Relaxed structures: P-3m1 Ag2F(10-10) on P-6m2 WC(10-10)

1 cell of Ag2F(10-10) on 2 of WC(10-10), with [1-210] along [1-210]; the film is strained by −0.8% and −2.2% in the plane and +2.1% along its normal. The learned potential PET-MAD placed the film on the substrate, for up to three pairs of terminations. DFT then relaxed up to 6 Å on each side of the interface, with the rest of the substrate held and the rest of the film rigid, and the same atoms of each slab alone.

The strained slab of P-3m1 Ag2F(10-10) alone (10 Ag and 5 F atoms), relaxed in r2SCAN+rVV10:
15
Lattice="0 2.9049 0 -5.6658 0 0 0 0 25.6" pbc="T T F"
F -3.259 0.005 6.891
Ag -5.048 1.458 7.133
Ag -1.892 1.458 8.146
Ag -5.571 0.006 9.463
F -3.685 1.462 9.943
Ag -2.151 0.013 11.039
Ag -5.641 1.457 11.963
F -3.899 2.893 12.809
Ag -2.165 1.49 13.676
Ag -5.614 0.027 14.571
F -4.075 1.484 15.685
Ag -2.198 0.034 16.166
Ag -0.198 1.491 17.46
Ag -2.695 1.483 18.52
F -4.485 0.038 18.698
